Relaxed crystal structures

BaFe(SO4)2 (P-1), relaxed in r2SCAN+U:
{"group": "P-1", "cell": {"a": 4.974, "b": 4.979, "c": 7.618, "alpha": 89.46, "beta": 89.02, "gamma": 60.33}, "sites": [["Ba", "1a", 0, 0, 0], ["Fe", "1b", 0, 0, 0.5], ["S", "2i", 0.3289, 0.3357, 0.2626], ["O", "2i", 0.0765, 0.6403, 0.321], ["O", "2i", 0.2705, 0.0848, 0.3236], ["O", "2i", 0.3327, 0.3322, 0.0675], ["O", "2i", 0.3678, 0.7191, 0.678]]}

Ba4Fe4(PO4)(SO4)7 (P1), relaxed in r2SCAN+U:
{"group": "P1", "cell": {"a": 9.942, "b": 9.954, "c": 7.611, "alpha": 89.98, "beta": 90.04, "gamma": 60.02}, "sites": [["Ba", "1a", 0, 0, 0], ["Ba", "1a", 0.4859, 0.0024, 0.0031], ["Ba", "1a", -0.0018, 0.488, 0.0024], ["Ba", "1a", 0.4964, 0.4963, -0.0027], ["Fe", "1a", 0.0012, -0.0022, 0.4919], ["Fe", "1a", 0.4902, 0.0019, 0.4937], ["Fe", "1a", -0.0037, 0.4919, 0.4931], ["Fe", "1a", 0.4953, 0.497, 0.494], ["P", "1a", 0.1621, 0.1646, 0.2648], ["S", "1a", 0.6657, 0.1603, 0.2655], ["S", "1a", 0.1625, 0.6672, 0.2635], ["S", "1a", 0.6607, 0.6627, 0.2567], ["S", "1a", 0.3295, 0.3336, 0.7379], ["S", "1a", 0.8266, 0.3267, 0.7299], ["S", "1a", 0.3281, 0.8309, 0.7287], ["S", "1a", 0.8294, 0.8311, 0.7221], ["O", "1a", 0.0351, 0.3262, 0.3209], ["O", "1a", 0.5376, 0.3115, 0.3242], ["O", "1a", 0.0364, 0.8192, 0.3322], ["O", "1a", 0.5329, 0.8135, 0.3155], ["O", "1a", 0.455, 0.1804, 0.6813], ["O", "1a", 0.9527, 0.1725, 0.6662], ["O", "1a", 0.454, 0.6808, 0.6654], ["O", "1a", 0.9516, 0.6757, 0.6656], ["O", "1a", 0.1255, 0.0394, 0.337], ["O", "1a", 0.6431, 0.0312, 0.3193], ["O", "1a", 0.1401, 0.5403, 0.3247], ["O", "1a", 0.6361, 0.5344, 0.3173], ["O", "1a", 0.3565, 0.4591, 0.6739], ["O", "1a", 0.8538, 0.4515, 0.6717], ["O", "1a", 0.3529, 0.9597, 0.6789], ["O", "1a", 0.8635, 0.9522, 0.6555], ["O", "1a", 0.1615, 0.1555, 0.0634], ["O", "1a", 0.672, 0.1627, 0.0711], ["O", "1a", 0.1528, 0.6745, 0.0693], ["O", "1a", 0.6608, 0.6604, 0.0608], ["O", "1a", 0.3306, 0.3376, 0.9338], ["O", "1a", 0.8309, 0.3217, 0.9245], ["O", "1a", 0.3237, 0.8244, 0.923], ["O", "1a", 0.8285, 0.8372, 0.916], ["O", "1a", 0.3235, 0.1288, 0.3239], ["O", "1a", 0.8177, 0.1356, 0.3334], ["O", "1a", 0.3161, 0.6431, 0.3158], ["O", "1a", 0.8124, 0.6391, 0.3152], ["O", "1a", 0.1758, 0.3605, 0.682], ["O", "1a", 0.6741, 0.3523, 0.6723], ["O", "1a", 0.1737, 0.8599, 0.6628], ["O", "1a", 0.6749, 0.8635, 0.6619]]}

Ba4HgFe3(SO4)8 (P-3), relaxed in r2SCAN+U:
{"group": "P-3", "cell": {"a": 9.982, "c": 7.759}, "sites": [["Ba", "1a", 0, 0, 0], ["Ba", "3e", 0.5, 0, 0], ["Hg", "1b", 0, 0, 0.5], ["Fe", "3f", 0.5, 0, 0.5], ["S", "2d", "1/3", "2/3", 0.2709], ["S", "6g", 0.1654, 0.3381, 0.7444], ["O", "2d", "1/3", "2/3", 0.0803], ["O", "6g", 0.0303, 0.1848, 0.7025], ["O", "6g", 0.0461, 0.6909, 0.6708], ["O", "6g", 0.1375, 0.4635, 0.6864], ["O", "6g", 0.1674, 0.8213, 0.9358], ["O", "6g", 0.1784, 0.6319, 0.33]]}

Ba4Fe3Cr(SO4)8 (P-1), relaxed in r2SCAN+U:
{"group": "P-1", "cell": {"a": 9.987, "b": 9.946, "c": 7.626, "alpha": 89.7, "beta": 88.32, "gamma": 60.48}, "sites": [["Ba", "1a", 0, 0, 0], ["Ba", "1d", 0.5, 0, 0], ["Ba", "1c", 0, 0.5, 0], ["Ba", "1e", 0.5, 0.5, 0], ["Cr", "1b", 0, 0, 0.5], ["Fe", "1f", 0.5, 0, 0.5], ["Fe", "1g", 0, 0.5, 0.5], ["Fe", "1h", 0.5, 0.5, 0.5], ["S", "2i", 0.1633, 0.1671, 0.2624], ["S", "2i", 0.6573, 0.1726, 0.2547], ["S", "2i", 0.1636, 0.6703, 0.2667], ["S", "2i", 0.6661, 0.6663, 0.263], ["O", "2i", 0.0381, 0.3201, 0.3218], ["O", "2i", 0.5313, 0.3247, 0.3167], ["O", "2i", 0.0366, 0.822, 0.3294], ["O", "2i", 0.5401, 0.819, 0.3215], ["O", "2i", 0.1309, 0.0428, 0.3206], ["O", "2i", 0.6299, 0.0465, 0.319], ["O", "2i", 0.134, 0.5443, 0.3241], ["O", "2i", 0.6347, 0.5418, 0.3229], ["O", "2i", 0.1674, 0.1651, 0.0674], ["O", "2i", 0.6558, 0.1699, 0.0597], ["O", "2i", 0.1651, 0.6712, 0.072], ["O", "2i", 0.6714, 0.6625, 0.0681], ["O", "2i", 0.3139, 0.1374, 0.323], ["O", "2i", 0.8082, 0.1469, 0.3071], ["O", "2i", 0.3134, 0.6436, 0.3261], ["O", "2i", 0.8163, 0.6386, 0.3234]]}

Ba3CdFe4(SO4)8 (P1), relaxed in r2SCAN+U:
{"group": "P1", "cell": {"a": 9.96, "b": 9.938, "c": 7.608, "alpha": 89.05, "beta": 89.01, "gamma": 59.64}, "sites": [["Cd", "1a", 0.0295, 0.0327, 0.051], ["Ba", "1a", 0.5037, -0.0012, -0.0032], ["Ba", "1a", 0.0007, 0.5098, 0.0029], ["Ba", "1a", 0.504, 0.4913, 0.0035], ["Fe", "1a", -0.0061, -0.0002, 0.484], ["Fe", "1a", 0.5037, -0.0022, 0.5029], ["Fe", "1a", -0.0059, 0.5081, 0.5101], ["Fe", "1a", 0.5, 0.5032, 0.5125], ["S", "1a", 0.1739, 0.1787, 0.2694], ["S", "1a", 0.6718, 0.1626, 0.254], ["S", "1a", 0.1746, 0.6719, 0.2449], ["S", "1a", 0.6639, 0.6691, 0.2748], ["S", "1a", 0.335, 0.3294, 0.7318], ["S", "1a", 0.8453, 0.3163, 0.742], ["S", "1a", 0.3094, 0.8442, 0.7362], ["S", "1a", 0.8297, 0.8371, 0.736], ["O", "1a", 0.0474, 0.3329, 0.3291], ["O", "1a", 0.5573, 0.3135, 0.3321], ["O", "1a", 0.0564, 0.8417, 0.2636], ["O", "1a", 0.5357, 0.8252, 0.3273], ["O", "1a", 0.4622, 0.176, 0.6712], ["O", "1a", 0.9609, 0.1831, 0.6412], ["O", "1a", 0.4467, 0.6851, 0.7138], ["O", "1a", 0.9569, 0.6794, 0.6821], ["O", "1a", 0.1479, 0.0517, 0.3286], ["O", "1a", 0.6561, 0.0329, 0.3262], ["O", "1a", 0.1222, 0.576, 0.3375], ["O", "1a", 0.642, 0.5443, 0.3521], ["O", "1a", 0.3623, 0.4558, 0.6704], ["O", "1a", 0.8661, 0.4526, 0.7126], ["O", "1a", 0.35, 0.9628, 0.6821], ["O", "1a", 0.8502, 0.9602, 0.6554], ["O", "1a", 0.1701, 0.18, 0.0733], ["O", "1a", 0.6482, 0.1728, 0.0624], ["O", "1a", 0.1896, 0.6359, 0.0557], ["O", "1a", 0.6608, 0.6604, 0.08], ["O", "1a", 0.3361, 0.3272, 0.9261], ["O", "1a", 0.8674, 0.2767, 0.9351], ["O", "1a", 0.2695, 0.8671, 0.9294], ["O", "1a", 0.8318, 0.8419, 0.9299], ["O", "1a", 0.3274, 0.1507, 0.323], ["O", "1a", 0.8333, 0.1334, 0.2848], ["O", "1a", 0.3266, 0.6408, 0.3106], ["O", "1a", 0.8159, 0.6473, 0.3251], ["O", "1a", 0.1825, 0.3577, 0.674], ["O", "1a", 0.6841, 0.3594, 0.6989], ["O", "1a", 0.1783, 0.8554, 0.6401], ["O", "1a", 0.6769, 0.8559, 0.6857]]}

Ba5Fe5In2(SO4)12 (P-1), relaxed in r2SCAN+U:
{"group": "P-1", "cell": {"a": 8.596, "b": 14.94, "c": 7.733, "alpha": 89.82, "beta": 90.21, "gamma": 90.01}, "sites": [["In", "1a", 0, 0, 0], ["Ba", "2i", 0.0023, 0.3271, -0.0007], ["Ba", "2i", 0.5024, 0.1601, 0.0001], ["Ba", "1e", 0.5, 0.5, 0], ["Fe", "1b", 0, 0, 0.5], ["Fe", "2i", -0.0009, 0.3305, 0.4997], ["Fe", "2i", 0.4993, 0.1648, 0.5013], ["In", "1h", 0.5, 0.5, 0.5], ["S", "2i", 0.1718, 0.1695, 0.2694], ["S", "2i", 0.1628, 0.4998, 0.2663], ["S", "2i", 0.1676, 0.8291, 0.2701], ["S", "2i", 0.6673, 0.3334, 0.2636], ["S", "2i", 0.6654, 0.666, 0.2628], ["S", "2i", 0.6654, -0.0007, 0.2679], ["O", "2i", 0.0426, 0.231, 0.3181], ["O", "2i", 0.0382, 0.5596, 0.324], ["O", "2i", 0.0438, 0.8862, 0.3364], ["O", "2i", 0.535, 0.3921, 0.3218], ["O", "2i", 0.5367, 0.7207, 0.3262], ["O", "2i", 0.5365, 0.0572, 0.3279], ["O", "2i", 0.1434, 0.0783, 0.3308], ["O", "2i", 0.1427, 0.408, 0.3321], ["O", "2i", 0.1442, 0.7346, 0.3285], ["O", "2i", 0.6421, 0.241, 0.321], ["O", "2i", 0.645, 0.5702, 0.3217], ["O", "2i", 0.6381, 0.9045, 0.3167], ["O", "2i", 0.1814, 0.1719, 0.078], ["O", "2i", 0.1653, 0.4982, 0.0751], ["O", "2i", 0.1664, 0.8271, 0.0784], ["O", "2i", 0.6658, 0.3365, 0.0721], ["O", "2i", 0.6624, 0.6635, 0.0713], ["O", "2i", 0.6652, 1.0033, 0.076], ["O", "2i", 0.3221, 0.2044, 0.3375], ["O", "2i", 0.3186, 0.5357, 0.3222], ["O", "2i", 0.3234, 0.8614, 0.3249], ["O", "2i", 0.8157, 0.3705, 0.3263], ["O", "2i", 0.818, 0.6995, 0.3193], ["O", "2i", 0.8152, 0.0314, 0.3363]]}

Tl2Ba5Fe5(SO4)12 (P-1), relaxed in r2SCAN+U:
{"group": "P-1", "cell": {"a": 8.595, "b": 14.936, "c": 7.785, "alpha": 89.77, "beta": 90.14, "gamma": 90.02}, "sites": [["Tl", "1a", 0, 0, 0], ["Ba", "2i", 0.0039, 0.3253, -0.0027], ["Ba", "2i", 0.5029, 0.159, 0.0007], ["Ba", "1e", 0.5, 0.5, 0], ["Fe", "1b", 0, 0, 0.5], ["Fe", "2i", -0.0006, 0.331, 0.5015], ["Fe", "2i", 0.4997, 0.1653, 0.4992], ["Tl", "1h", 0.5, 0.5, 0.5], ["S", "2i", 0.1716, 0.1698, 0.2698], ["S", "2i", 0.1613, 0.4997, 0.2636], ["S", "2i", 0.1682, 0.8296, 0.2716], ["S", "2i", 0.6691, 0.3324, 0.2601], ["S", "2i", 0.6651, 0.6668, 0.2624], ["S", "2i", 0.6647, -0.0017, 0.2695], ["O", "2i", 0.0439, 0.2324, 0.3181], ["O", "2i", 0.0366, 0.5607, 0.3168], ["O", "2i", 0.0449, 0.887, 0.3376], ["O", "2i", 0.5312, 0.3896, 0.3082], ["O", "2i", 0.5364, 0.7168, 0.3379], ["O", "2i", 0.5361, 0.0561, 0.3297], ["O", "2i", 0.1421, 0.079, 0.3324], ["O", "2i", 0.1454, 0.4105, 0.3423], ["O", "2i", 0.1433, 0.7351, 0.329], ["O", "2i", 0.6432, 0.2395, 0.3157], ["O", "2i", 0.6515, 0.5686, 0.3089], ["O", "2i", 0.6377, 0.9033, 0.318], ["O", "2i", 0.1801, 0.1712, 0.0795], ["O", "2i", 0.1607, 0.4918, 0.0743], ["O", "2i", 0.1673, 0.8282, 0.0812], ["O", "2i", 0.6765, 0.3357, 0.07], ["O", "2i", 0.6565, 0.6699, 0.0724], ["O", "2i", 0.6638, 0.0023, 0.0787], ["O", "2i", 0.323, 0.204, 0.3353], ["O", "2i", 0.3174, 0.5393, 0.309], ["O", "2i", 0.3244, 0.8608, 0.3264], ["O", "2i", 0.8125, 0.3708, 0.3322], ["O", "2i", 0.8182, 0.7005, 0.3168], ["O", "2i", 0.8149, 0.0303, 0.3363]]}

Ba4Fe3V(SO4)8 (P-1), relaxed in r2SCAN+U:
{"group": "P-1", "cell": {"a": 9.959, "b": 9.971, "c": 7.615, "alpha": 89.63, "beta": 89.33, "gamma": 60.24}, "sites": [["Ba", "1a", 0, 0, 0], ["Ba", "1d", 0.5, 0, 0], ["Ba", "1c", 0, 0.5, 0], ["Ba", "1e", 0.5, 0.5, 0], ["V", "1b", 0, 0, 0.5], ["Fe", "1f", 0.5, 0, 0.5], ["Fe", "1g", 0, 0.5, 0.5], ["Fe", "1h", 0.5, 0.5, 0.5], ["S", "2i", 0.1661, 0.1681, 0.2602], ["S", "2i", 0.6653, 0.1669, 0.2639], ["S", "2i", 0.1647, 0.6676, 0.2627], ["S", "2i", 0.6641, 0.6675, 0.2629], ["O", "2i", 0.0401, 0.3204, 0.3196], ["O", "2i", 0.5397, 0.3194, 0.3217], ["O", "2i", 0.0396, 0.82, 0.3218], ["O", "2i", 0.5382, 0.8199, 0.3212], ["O", "2i", 0.1377, 0.0426, 0.3189], ["O", "2i", 0.6362, 0.0419, 0.3245], ["O", "2i", 0.1351, 0.543, 0.3237], ["O", "2i", 0.6353, 0.5423, 0.3244], ["O", "2i", 0.1677, 0.1679, 0.0648], ["O", "2i", 0.6678, 0.1653, 0.0688], ["O", "2i", 0.1652, 0.6666, 0.0676], ["O", "2i", 0.6652, 0.6654, 0.0678], ["O", "2i", 0.318, 0.1409, 0.3201], ["O", "2i", 0.8174, 0.1389, 0.324], ["O", "2i", 0.3169, 0.6395, 0.3215], ["O", "2i", 0.816, 0.6402, 0.3222]]}

Ba4Fe4MoO4(SO4)7 (P1), relaxed in r2SCAN+U:
{"group": "P1", "cell": {"a": 10.121, "b": 10.085, "c": 7.597, "alpha": 90.57, "beta": 90.35, "gamma": 59.94}, "sites": [["Ba", "1a", 0, 0, 0], ["Ba", "1a", 0.5031, 0.0081, 0.0006], ["Ba", "1a", -0.0082, 0.5113, 0.0006], ["Ba", "1a", 0.4983, 0.5065, 0.0045], ["Fe", "1a", -0.0028, -0.001, 0.5042], ["Fe", "1a", 0.5096, 0.0039, 0.5047], ["Fe", "1a", -0.0103, 0.5176, 0.5049], ["Fe", "1a", 0.4985, 0.5058, 0.504], ["Mo", "1a", 0.1668, 0.1725, 0.27], ["S", "1a", 0.6725, 0.1721, 0.2679], ["S", "1a", 0.163, 0.6693, 0.2664], ["S", "1a", 0.6616, 0.679, 0.2623], ["S", "1a", 0.3292, 0.3417, 0.7457], ["S", "1a", 0.8317, 0.3371, 0.7424], ["S", "1a", 0.3326, 0.8385, 0.7401], ["S", "1a", 0.8301, 0.8409, 0.743], ["O", "1a", 0.0152, 0.3539, 0.3339], ["O", "1a", 0.5508, 0.3239, 0.3325], ["O", "1a", 0.0382, 0.8168, 0.335], ["O", "1a", 0.5359, 0.8325, 0.315], ["O", "1a", 0.452, 0.1873, 0.6916], ["O", "1a", 0.9509, 0.1854, 0.6748], ["O", "1a", 0.4516, 0.6845, 0.678], ["O", "1a", 0.9523, 0.6883, 0.6832], ["O", "1a", 0.1368, 0.0216, 0.3295], ["O", "1a", 0.6509, 0.0467, 0.3313], ["O", "1a", 0.1368, 0.5434, 0.3186], ["O", "1a", 0.6329, 0.5576, 0.3247], ["O", "1a", 0.3631, 0.4606, 0.6863], ["O", "1a", 0.8619, 0.4597, 0.6879], ["O", "1a", 0.3639, 0.9577, 0.6755], ["O", "1a", 0.8592, 0.9625, 0.6842], ["O", "1a", 0.167, 0.1722, 0.0393], ["O", "1a", 0.6642, 0.1742, 0.0723], ["O", "1a", 0.1599, 0.6771, 0.0707], ["O", "1a", 0.6669, 0.6718, 0.0663], ["O", "1a", 0.3248, 0.3458, 0.9416], ["O", "1a", 0.8357, 0.3316, 0.938], ["O", "1a", 0.3378, 0.8384, 0.9357], ["O", "1a", 0.8294, 0.8412, 0.938], ["O", "1a", 0.3479, 0.1422, 0.334], ["O", "1a", 0.8251, 0.1456, 0.3198], ["O", "1a", 0.3146, 0.6403, 0.3256], ["O", "1a", 0.8089, 0.6581, 0.3266], ["O", "1a", 0.1784, 0.3727, 0.6798], ["O", "1a", 0.6783, 0.3702, 0.6849], ["O", "1a", 0.179, 0.8688, 0.687], ["O", "1a", 0.6791, 0.869, 0.6818]]}

Ba4Fe3Ti(SO4)8 (P-1), relaxed in r2SCAN+U:
{"group": "P-1", "cell": {"a": 10.011, "b": 10.004, "c": 7.629, "alpha": 89.58, "beta": 89.23, "gamma": 60.16}, "sites": [["Ba", "1a", 0, 0, 0], ["Ba", "1d", 0.5, 0, 0], ["Ba", "1c", 0, 0.5, 0], ["Ba", "1e", 0.5, 0.5, 0], ["Ti", "1b", 0, 0, 0.5], ["Fe", "1f", 0.5, 0, 0.5], ["Fe", "1g", 0, 0.5, 0.5], ["Fe", "1h", 0.5, 0.5, 0.5], ["S", "2i", 0.1673, 0.1689, 0.2574], ["S", "2i", 0.6629, 0.1673, 0.26], ["S", "2i", 0.1656, 0.665, 0.2593], ["S", "2i", 0.6642, 0.6671, 0.2648], ["O", "2i", 0.0424, 0.3201, 0.3197], ["O", "2i", 0.5401, 0.3201, 0.3194], ["O", "2i", 0.0404, 0.8171, 0.3173], ["O", "2i", 0.5393, 0.8194, 0.3232], ["O", "2i", 0.1371, 0.0443, 0.3126], ["O", "2i", 0.633, 0.0437, 0.3222], ["O", "2i", 0.1349, 0.5415, 0.3199], ["O", "2i", 0.6343, 0.543, 0.3263], ["O", "2i", 0.1685, 0.1714, 0.0626], ["O", "2i", 0.6637, 0.1658, 0.0653], ["O", "2i", 0.168, 0.6637, 0.0645], ["O", "2i", 0.6655, 0.665, 0.0702], ["O", "2i", 0.3189, 0.1391, 0.3184], ["O", "2i", 0.8158, 0.1365, 0.3172], ["O", "2i", 0.3164, 0.6369, 0.3203], ["O", "2i", 0.8156, 0.6387, 0.3242]]}

Ba4Fe3Cr(SO4)8 (P1), relaxed in r2SCAN+U:
{"group": "P1", "cell": {"a": 7.937, "b": 9.892, "c": 9.9, "alpha": 62.69, "beta": 84.93, "gamma": 85.42}, "sites": [["Ba", "1a", 0, 0, 0], ["Ba", "1a", 0.0006, 0.045, 0.4647], ["Ba", "1a", 0.0095, 0.5212, 0.4934], ["Ba", "1a", 0.5144, 0.5143, 0.9459], ["Fe", "1a", 0.4984, 0.0089, 0.9731], ["Fe", "1a", 0.5042, 0.0463, 0.4636], ["Fe", "1a", 0.5055, 0.5301, 0.5071], ["Cr", "1a", 0.9969, 0.5448, 0.9845], ["S", "1a", 0.2441, 0.7297, 0.6676], ["S", "1a", 0.2493, 0.2254, 0.1467], ["S", "1a", 0.282, 0.7071, 0.1884], ["S", "1a", 0.3165, 0.2062, 0.6522], ["S", "1a", 0.6961, 0.8516, 0.2997], ["S", "1a", 0.7466, 0.3638, 0.3037], ["S", "1a", 0.7531, 0.8432, 0.7815], ["S", "1a", 0.7581, 0.2986, 0.8143], ["O", "1a", 0.0997, 0.6901, 0.1765], ["O", "1a", 0.1007, 0.7267, 0.5848], ["O", "1a", 0.1028, 0.1383, 0.157], ["O", "1a", 0.1658, 0.2052, 0.5785], ["O", "1a", 0.1916, 0.6662, 0.8345], ["O", "1a", 0.1936, 0.3913, 0.0851], ["O", "1a", 0.2928, 0.8885, 0.611], ["O", "1a", 0.2977, 0.1066, 0.819], ["O", "1a", 0.3052, 0.1749, 0.3022], ["O", "1a", 0.3092, 0.8749, 0.1112], ["O", "1a", 0.3109, 0.6474, 0.3527], ["O", "1a", 0.3357, 0.3656, 0.6266], ["O", "1a", 0.3889, 0.2128, 0.0445], ["O", "1a", 0.3922, 0.6309, 0.1187], ["O", "1a", 0.392, 0.6345, 0.6547], ["O", "1a", 0.4712, 0.1555, 0.5908], ["O", "1a", 0.5515, 0.9265, 0.346], ["O", "1a", 0.6039, 0.8539, 0.875], ["O", "1a", 0.6069, 0.437, 0.3547], ["O", "1a", 0.6716, 0.1612, 0.8375], ["O", "1a", 0.676, 0.4388, 0.6968], ["O", "1a", 0.6806, 0.8838, 0.1389], ["O", "1a", 0.6936, 0.6839, 0.3995], ["O", "1a", 0.7002, 0.213, 0.3234], ["O", "1a", 0.7091, 0.895, 0.6222], ["O", "1a", 0.7561, 0.3066, 0.9586], ["O", "1a", 0.7904, 0.4629, 0.1373], ["O", "1a", 0.8109, 0.6769, 0.8441], ["O", "1a", 0.8612, 0.9024, 0.3104], ["O", "1a", 0.8965, 0.9284, 0.7826], ["O", "1a", 0.9002, 0.3416, 0.3873], ["O", "1a", 0.9355, 0.2843, 0.7617]]}

Ba4Fe3Cr(SO4)8 (P1), relaxed in r2SCAN+U:
{"group": "P1", "cell": {"a": 10.034, "b": 10.018, "c": 7.641, "alpha": 91.44, "beta": 91.14, "gamma": 60.79}, "sites": [["Ba", "1a", 0, 0, 0], ["Ba", "1a", 0.529, -0.0098, -0.0245], ["Ba", "1a", 0.0062, 0.5049, -0.0221], ["Ba", "1a", 0.504, 0.4944, -0.0221], ["Cr", "1a", 0.1622, 0.1133, 0.6037], ["Fe", "1a", 0.5385, -0.0094, 0.4621], ["Fe", "1a", 0.0056, 0.5085, 0.47], ["Fe", "1a", 0.4991, 0.4962, 0.4652], ["S", "1a", 0.1925, 0.1711, 0.228], ["S", "1a", 0.6766, 0.1734, 0.2238], ["S", "1a", 0.1778, 0.6684, 0.2296], ["S", "1a", 0.6761, 0.6642, 0.2382], ["S", "1a", 0.8513, 0.8256, 0.7198], ["S", "1a", 0.3419, 0.8347, 0.7272], ["S", "1a", 0.8263, 0.3545, 0.7013], ["S", "1a", 0.339, 0.3143, 0.6933], ["O", "1a", 0.0713, 0.3278, 0.2815], ["O", "1a", 0.5435, 0.3189, 0.2843], ["O", "1a", 0.0645, 0.8211, 0.2837], ["O", "1a", 0.5568, 0.82, 0.2954], ["O", "1a", 0.1656, 0.0572, 0.3149], ["O", "1a", 0.6623, 0.0409, 0.2843], ["O", "1a", 0.1433, 0.5492, 0.2904], ["O", "1a", 0.6448, 0.5461, 0.3052], ["O", "1a", 0.1813, 0.1582, 0.035], ["O", "1a", 0.6656, 0.1706, 0.0272], ["O", "1a", 0.1855, 0.6561, 0.0333], ["O", "1a", 0.6726, 0.6585, 0.0443], ["O", "1a", 0.3469, 0.1473, 0.2756], ["O", "1a", 0.8209, 0.1627, 0.2754], ["O", "1a", 0.3347, 0.6313, 0.2902], ["O", "1a", 0.8287, 0.639, 0.2934], ["O", "1a", 0.9746, 0.6721, 0.6575], ["O", "1a", 0.4342, 0.6837, 0.65], ["O", "1a", 0.9373, 0.2121, 0.6112], ["O", "1a", 0.4724, 0.1661, 0.6439], ["O", "1a", 0.8818, 0.9481, 0.6795], ["O", "1a", 0.3861, 0.9495, 0.6572], ["O", "1a", 0.8544, 0.4808, 0.6532], ["O", "1a", 0.3482, 0.4435, 0.622], ["O", "1a", 0.8453, 0.8147, 0.915], ["O", "1a", 0.3617, 0.8277, 0.918], ["O", "1a", 0.8426, 0.3353, 0.8932], ["O", "1a", 0.332, 0.3263, 0.8858], ["O", "1a", 0.7005, 0.8522, 0.6496], ["O", "1a", 0.1772, 0.9073, 0.6798], ["O", "1a", 0.6694, 0.3873, 0.6526], ["O", "1a", 0.1937, 0.3155, 0.6276]]}
